Relaxed point defects in SnNbO4 (Cm)

Each is one defect in a periodic cell, named by the atoms that it adds and removes. Nearby atoms may have rearranged, and its site needn't be the most stable one. Unless it was free, the lattice is the bulk crystal's, which may come from another functional.

One interstitial Pd atom (Nb12O48PdSn12, charge +2), loosely relaxed in r2SCAN:
73
Lattice="6.3296 -5.7474 6.2455 6.3296 5.7474 6.2455 -6.8898 -5.7474 6.2954" pbc="T T T"
O 1.122 -1.837 2.962
Sn -1.108 -1.848 3.175
Nb 1.73 0.007 3.256
O 3.58 -0.133 3.809
O 1.623 -3.847 5.156
O -1.013 -2.044 5.226
O 1.645 0.061 5.22
O -3.078 -3.794 5.837
O 3.739 1.931 5.82
O 3.796 -1.963 5.888
Nb 3.498 -3.852 6.018
Nb 3.533 -0.016 6.066
Sn -0.208 -3.801 6.28
Pd 6.949 -4.532 7.427
O -1.883 -1.853 7.518
O 4.854 4.15 7.489
O -1.954 -5.803 7.582
O 4.899 -4.015 7.59
O 2.339 -3.934 7.613
O 2.247 -0.111 7.626
O 4.776 0.04 7.552
O -4.473 -5.447 7.655
O 0.897 -5.795 9.121
O 0.816 -1.962 9.138
O 7.49 0.081 9.24
Nb 1.434 -7.699 9.344
Nb 1.444 -3.865 9.334
Nb 8.11 -1.83 9.345
Nb 1.473 -0.043 9.324
Nb 8.061 1.966 9.321
O -0.727 -3.905 9.436
Sn -1.404 -2.024 9.39
O 5.916 -1.846 9.416
O 5.889 1.974 9.417
O -0.723 -7.68 9.533
Sn -1.382 -5.792 9.468
Sn 5.199 -3.737 9.547
O 7.546 -3.732 9.478
Sn 5.229 0.058 9.471
O 5.837 -5.678 9.903
O 3.272 -7.665 10.018
O 9.904 -2.033 10.03
O 9.873 2.037 10.017
O 3.254 -3.673 10.068
O 3.252 0.059 10.079
O 1.311 -7.601 11.346
O 1.295 -3.994 11.342
O -1.175 -2.074 11.436
O 7.965 -1.62 11.44
O 1.255 -0.198 11.368
O -1.265 -9.556 11.471
O -1.237 -5.741 11.507
O 5.321 0.044 11.507
O 5.325 -3.591 11.557
O 10.302 -0.019 11.827
O 3.566 -5.709 11.95
O 3.266 -1.896 12.148
Nb 3.212 -7.631 12.241
Nb 3.186 -3.797 12.294
Nb 9.786 -1.941 12.31
Nb 3.153 0.033 12.336
Sn 5.947 -5.705 12.405
Sn -0.503 -7.632 12.503
Sn -0.486 -3.906 12.561
Sn 6.127 -1.791 12.568
O 4.43 -3.924 13.811
O 1.881 -7.529 13.872
O 1.868 -3.801 13.86
O 8.618 -2.095 13.859
O 7.144 -3.898 15.455
Sn 4.921 -3.822 15.684
O 5.509 -5.804 15.955
Sn 5.567 -5.908 18.158

One interstitial Pd atom (Nb12O48PdSn12, charge +4), loosely relaxed in r2SCAN:
73
Lattice="6.3296 -5.7474 6.2455 6.3296 5.7474 6.2455 -6.8898 -5.7474 6.2954" pbc="T T T"
O 1.146 -1.97 2.973
Sn -1.054 -1.962 3.147
Nb 1.776 -0.072 3.299
O 3.604 0.129 3.857
O 1.576 -3.838 5.118
O -1.054 -2.273 5.205
O 1.764 -0.509 5.284
O -3.353 -3.871 5.85
O 4.099 -1.985 5.751
Nb 3.353 -3.818 5.856
O 3.809 1.919 5.939
Sn -0.296 -0.136 6.133
Nb 3.527 -0.008 6.144
Sn -0.214 -3.879 6.374
Pd 7.239 -3.216 7.364
O 5.483 -4.295 7.535
O -1.83 -2.155 7.488
O 5.089 4.32 7.464
O -2.071 -5.681 7.607
O 2.585 -3.738 7.581
O 4.704 -0.271 7.622
O -4.743 -5.796 7.688
O 2.177 0.209 7.651
O 0.819 -5.733 9.01
O 0.932 -1.923 9.135
Nb 1.494 -3.82 9.25
O 7.485 -0.017 9.238
O 5.863 1.86 9.182
Nb 8.069 1.896 9.175
Nb 1.485 -7.627 9.271
Sn -1.38 -5.657 9.439
Sn -1.387 -1.916 9.38
Nb 8.058 -1.85 9.399
Nb 1.417 0.025 9.353
Sn 5.331 -3.896 9.529
Sn 5.153 -0.011 9.533
O 7.573 -3.909 9.606
O -0.821 -7.628 9.732
O -0.692 -3.789 9.657
O 5.871 -1.919 9.683
O 9.862 1.929 9.91
O 3.311 -7.674 10.009
O 5.933 -5.832 9.96
O 3.365 -3.923 9.973
O 9.903 -1.949 10.017
O 3.155 0.004 10.163
O 1.411 -3.905 11.231
O 1.34 -7.388 11.271
O -1.235 -9.728 11.388
O -1.271 -1.777 11.43
O -1.179 -5.71 11.536
O 7.984 -1.772 11.452
O 1.005 -0.049 11.482
O 5.319 0.152 11.548
O 5.334 -3.73 11.556
Sn -0.657 -7.638 11.899
O 10.198 0.063 12.02
O 3.294 -1.88 12.06
Nb 3.239 -7.719 12.209
O 3.562 -5.781 12.166
Nb 3.28 -3.829 12.186
Nb 9.822 -1.926 12.22
Sn -0.391 -3.772 12.404
Nb 2.945 -0.012 12.417
Sn 12.4 -0.041 12.403
Sn 6.025 -1.85 12.509
O 1.845 -3.932 13.747
O 4.43 -3.609 13.761
O 1.917 -7.703 13.852
O 8.789 -1.955 13.862
O 5.593 -5.763 15.496
O 7.145 -3.75 15.485
Sn 4.935 -3.86 15.6

One interstitial Pd atom (Nb12O48PdSn12), loosely relaxed in r2SCAN:
73
Lattice="6.3296 -5.7474 6.2455 6.3296 5.7474 6.2455 -6.8898 -5.7474 6.2954" pbc="T T T"
O 1.112 -1.941 2.943
Sn -1.116 -1.912 3.201
Nb 1.704 -0.045 3.193
O 3.554 -0.043 3.776
O 1.622 -3.833 5.108
O 1.557 -0.206 5.142
O -0.965 -1.768 5.221
O -2.545 -3.834 5.469
O 3.407 1.913 5.728
O 3.758 -1.913 5.813
Nb 3.492 -3.832 5.996
Nb 3.516 0.013 6.041
Sn -0.343 -3.835 6.179
Sn -0.281 -0.009 6.313
O -1.909 -5.632 7.549
O 4.803 -3.835 7.509
O -1.907 -2.036 7.548
O 4.752 0.095 7.531
O 4.754 3.738 7.531
O -4.487 -5.889 7.583
Pd -4.651 -3.832 7.583
O 2.221 -3.836 7.604
O 2.212 0.026 7.594
O 0.864 -5.754 9.217
O 0.864 -1.913 9.219
O 7.442 0.024 9.19
Nb 1.442 -7.664 9.327
O 5.885 -5.744 9.347
Nb 1.46 -3.833 9.333
O 5.886 -1.918 9.343
Nb 1.442 -0.003 9.328
Nb 8.054 1.916 9.334
O -0.692 -3.835 9.389
Sn 5.207 -3.83 9.438
Nb 8.034 -1.871 9.439
Sn 5.213 -0.002 9.447
O -0.76 -7.639 9.543
Sn -1.385 -5.723 9.461
O 7.449 -3.832 9.532
Sn -1.383 -1.946 9.459
O 5.858 1.916 9.603
O 3.268 -7.53 10.012
O 9.885 -1.879 10.019
O 3.267 -0.136 10.013
O 9.899 1.915 10.02
O 3.279 -3.833 10.063
O 1.324 -7.838 11.34
O 1.324 0.172 11.34
O 1.3 -3.836 11.381
O 7.888 -1.713 11.388
O -1.26 -9.582 11.485
O -1.287 -5.599 11.493
O 5.36 -3.833 11.473
O -1.288 -2.071 11.492
O 5.363 -0.153 11.467
O 3.367 -5.766 12.106
O 3.361 -1.901 12.106
O 10.086 -0.007 12.056
Nb 3.206 -7.716 12.256
Nb 3.203 -3.833 12.305
Nb 9.848 -1.932 12.286
Nb 3.207 0.048 12.256
Sn -0.539 -7.704 12.492
Sn -0.455 -3.834 12.584
Sn 6.05 -1.912 12.558
O 1.844 -7.523 13.83
O 4.492 -3.831 13.794
O 8.543 -1.95 13.839
O 1.951 -3.836 13.89
O 7.142 -3.833 15.39
Sn 4.954 -3.834 15.698
O 5.57 -5.776 15.787
Sn 5.79 -5.708 18.741

One interstitial Pd atom (Nb12O48PdSn12, charge +1, atomic moments summing to 0.8 μB), loosely relaxed in r2SCAN:
73
Lattice="6.3296 -5.7474 6.2455 6.3296 5.7474 6.2455 -6.8898 -5.7474 6.2954" pbc="T T T"
O 1.122 -1.948 2.971
Sn -1.115 -1.926 3.177
Nb 1.697 -0.043 3.192
O 3.556 -0.1 3.774
O 1.551 -0.2 5.146
O 1.674 -3.831 5.163
O -0.98 -1.721 5.21
O -2.535 -3.833 5.465
O 3.287 1.913 5.679
O 3.797 -1.89 5.901
Nb 3.548 -3.832 6.013
Nb 3.515 0.036 6.014
Sn -0.363 -3.833 6.156
O -1.92 -5.644 7.536
O 4.853 -3.833 7.521
O -1.919 -2.024 7.536
O 4.861 0.388 7.495
O 4.861 3.441 7.495
O -4.514 -5.883 7.571
Pd -4.657 -3.833 7.564
O 2.262 -3.836 7.631
O 2.301 -0.024 7.599
O 0.861 -5.761 9.215
O 0.862 -1.908 9.216
O 7.451 0.031 9.218
Nb 1.446 -7.663 9.3
O 5.878 -5.754 9.286
O -0.684 -3.835 9.307
Nb 1.461 -3.834 9.316
O 5.878 -1.909 9.287
Nb 1.446 -0.005 9.3
Sn -1.386 -5.717 9.441
Sn -1.384 -1.953 9.441
Nb 8.026 -1.873 9.438
Sn 5.214 0.009 9.424
Nb 8.059 1.915 9.421
Sn 5.192 -3.831 9.466
O -0.764 -7.631 9.605
O 7.434 -3.832 9.55
O 5.896 1.915 9.717
O 3.275 -7.527 9.997
O 9.886 -1.821 10.02
O 3.274 -0.138 9.996
O 9.925 1.911 10.044
O 3.247 -3.833 10.108
O 1.344 -7.865 11.312
O 1.344 0.199 11.311
O 1.217 -3.835 11.407
O 7.882 -1.717 11.392
O -1.231 -9.581 11.506
O -1.326 -5.467 11.478
O 5.375 -3.835 11.493
O -1.327 -2.202 11.477
O 5.349 -0.198 11.457
O 3.35 -5.752 12.102
O 3.347 -1.915 12.101
O 10.126 -0.031 12.148
Nb 3.213 -7.702 12.236
Nb 3.213 0.034 12.235
Nb 3.119 -3.833 12.347
Nb 9.846 -1.954 12.259
Sn -0.488 -7.717 12.478
Sn -0.488 0.053 12.479
Sn 6.046 -5.743 12.558
Sn -0.54 -3.833 12.559
Sn 6.047 -1.925 12.556
O 1.817 -7.529 13.818
O 4.381 -3.83 13.833
O 8.631 -1.899 13.845
O 1.792 -3.834 13.875
O 7.13 -3.834 15.329
Sn 4.973 -3.835 15.706
O 5.566 -5.786 15.85

One interstitial Pd atom (Nb12O48PdSn12, charge +3, atomic moments summing to 0.9 μB), loosely relaxed in r2SCAN:
73
Lattice="6.3296 -5.7474 6.2455 6.3296 5.7474 6.2455 -6.8898 -5.7474 6.2954" pbc="T T T"
O 1.154 -1.989 2.965
Sn -1.077 -1.99 3.178
Nb 1.798 -0.087 3.2
O 3.605 0.146 3.83
O 1.607 -3.842 5.149
O -1.046 -2.241 5.227
O 1.743 -0.444 5.222
O 4.059 -1.955 5.66
O -3.348 -3.87 5.794
Nb 3.427 -3.819 5.937
O 3.828 1.924 5.907
Sn -0.24 -0.165 6.127
Nb 3.521 0.009 6.117
Sn -0.188 -3.879 6.374
Pd 7.078 -3.186 7.401
O -1.89 -2.136 7.53
O 4.936 4.166 7.505
O -1.96 -5.638 7.558
O 5.16 -4.017 7.553
O 2.506 -3.699 7.6
O 4.758 -0.319 7.575
O 2.211 0.207 7.608
O -4.544 -5.869 7.662
O 0.821 -5.716 9.045
O 0.917 -1.9 9.109
O 7.476 -0.054 9.24
O 5.891 1.853 9.203
Nb 8.079 1.878 9.238
Nb 1.494 -7.618 9.292
Nb 1.463 -3.806 9.281
Nb 1.434 0.032 9.347
Sn -1.384 -5.64 9.424
Sn -1.373 -1.888 9.409
Sn 5.258 -3.906 9.548
O 7.548 -3.928 9.521
Nb 8.072 -1.89 9.468
Sn 5.2 -0.024 9.484
O -0.703 -3.768 9.645
O -0.814 -7.619 9.71
O 5.934 -5.844 9.834
O 5.858 -1.932 9.853
O 9.874 1.885 9.943
O 3.289 -7.671 10.041
O 3.305 -3.967 10.022
O 9.925 -1.89 10.041
O 3.228 -0.017 10.07
O 1.31 -7.385 11.314
O 1.366 -3.79 11.281
O -1.215 -9.714 11.399
O 1.172 -0.091 11.377
O -1.164 -5.672 11.501
O 7.996 -1.878 11.464
O -1.222 -1.766 11.456
O 5.274 0.232 11.511
O 5.336 -3.87 11.568
Sn -0.688 -7.597 11.876
O 3.457 -1.904 12.003
O 10.148 0.059 12.03
O 3.492 -5.786 12.19
Nb 3.243 -3.86 12.232
Nb 3.203 -7.73 12.266
Nb 9.87 -1.899 12.273
Nb 3.107 -0.016 12.308
Sn -0.429 -3.751 12.447
Sn 5.979 -1.907 12.426
Sn 12.562 -0.018 12.44
O 1.837 -3.935 13.784
O 4.41 -3.61 13.784
O 1.873 -7.826 13.881
O 8.686 -1.926 13.86
O 5.609 -5.746 15.495
O 7.158 -3.752 15.484
Sn 4.936 -3.856 15.621
